Relaxed crystal structures

LaAuBi2 (P4/nmm), relaxed in optB86b-vdW:
{"group": "P4/nmm", "origin": 2, "cell": {"a": 4.725, "c": 9.897}, "sites": [["La", "2c", 0.25, 0.25, 0.2685], ["Au", "2b", 0.75, 0.25, 0.5], ["Bi", "2a", 0.75, 0.25, 0], ["Bi", "2c", 0.25, 0.25, 0.6878]]}

KAuBiBr (P-3m1), relaxed in optB86b-vdW:
{"group": "P-3m1", "cell": {"a": 5.453, "c": 12.941}, "sites": [["Bi", "2d", "1/3", "2/3", -0.0008], ["Au", "2d", "1/3", "2/3", 0.204], ["Br", "2d", "1/3", "2/3", 0.4041], ["K", "2d", "1/3", "2/3", 0.6708]]}

BaBiAu2Te2 (P-3m1), relaxed in optB86b-vdW:
{"group": "P-3m1", "cell": {"a": 4.752, "c": 18.857}, "sites": [["Bi", "2d", "1/3", "2/3", 0.0404], ["Au", "2d", "2/3", "1/3", 0.1752], ["Te", "2c", 0, 0, 0.1783], ["Ba", "2d", "1/3", "2/3", 0.2971], ["Te", "2d", "2/3", "1/3", 0.4165], ["Au", "2c", 0, 0, 0.4178]]}

LaAuPbO (P4/nmm), relaxed in optB86b-vdW:
{"group": "P4/nmm", "origin": 2, "cell": {"a": 3.978, "c": 13.517}, "sites": [["O", "2a", 0.75, 0.25, 0], ["La", "2c", 0.25, 0.25, 0.0931], ["Au", "2c", 0.25, 0.25, 0.7756], ["Pb", "2c", 0.25, 0.25, 0.5628]]}

LaAuO (R-3m), relaxed in optB86b-vdW:
{"group": "R-3m", "cell": {"a": 4.072, "c": 26.286}, "sites": [["Au", "6c", 0, 0, 0.1383], ["La", "6c", 0, 0, 0.3908], ["O", "6c", 0, 0, 0.2997]]}

CaAuI (P-3m1), relaxed in optB86b-vdW:
{"group": "P-3m1", "cell": {"a": 4.635, "c": 10.352}, "sites": [["Au", "2d", "1/3", "2/3", 0.0086], ["Ca", "2c", 0, 0, 0.1757], ["I", "2d", "2/3", "1/3", 0.3403]]}

Ba3BiAu3F3 (R-3m), relaxed in optB86b-vdW:
{"group": "R-3m", "cell": {"a": 4.493, "c": 90.465}, "sites": [["Bi", "6c", 0, 0, 0.3431], ["Au", "6c", 0, 0, 0.0263], ["Au", "6c", 0, 0, 0.1096], ["Au", "6c", 0, 0, 0.4579], ["Ba", "6c", 0, 0, 0.7147], ["Ba", "6c", 0, 0, 0.4203], ["Ba", "6c", 0, 0, 0.1471], ["F", "6c", 0, 0, 0.3911], ["F", "6c", 0, 0, 0.7439], ["F", "6c", 0, 0, 0.8235]]}

KAuBiBr (P4/nmm), relaxed in optB86b-vdW:
{"group": "P4/nmm", "origin": 2, "cell": {"a": 4.58, "c": 12.873}, "sites": [["Bi", "2c", 0.25, 0.25, -0.0043], ["Au", "2c", 0.25, 0.25, 0.2019], ["Br", "2c", 0.25, 0.25, 0.4035], ["K", "2c", 0.25, 0.25, 0.6701]]}

AuInBiAs (P-3m1), relaxed in optB86b-vdW:
{"group": "P-3m1", "cell": {"a": 4.381, "c": 16.418}, "sites": [["Bi", "2d", "1/3", "2/3", 0.0501], ["Au", "2d", "1/3", "2/3", 0.2149], ["As", "2d", "1/3", "2/3", 0.3619], ["In", "2c", 0, 0, 0.4127]]}

KAuBiBr (C2/m), relaxed in optB86b-vdW:
{"group": "C2/m", "cell": {"a": 6.771, "b": 6.447, "c": 12.152, "beta": 104.08}, "sites": [["K", "4i", 0.1695, 0, 0.3298], ["Au", "4i", 0.3233, 0, 0.8306], ["Bi", "4i", 0.2396, 0, 0.0347], ["Br", "4i", 0.3174, 0, 0.6134]]}

KAuBiBr (P-3m1), relaxed in r2SCAN:
{"group": "P-3m1", "cell": {"a": 5.497, "c": 12.983}, "sites": [["Bi", "2d", "1/3", "2/3", 0.0015], ["Au", "2d", "1/3", "2/3", 0.2044], ["Br", "2d", "1/3", "2/3", 0.4028], ["K", "2d", "1/3", "2/3", 0.6691]]}
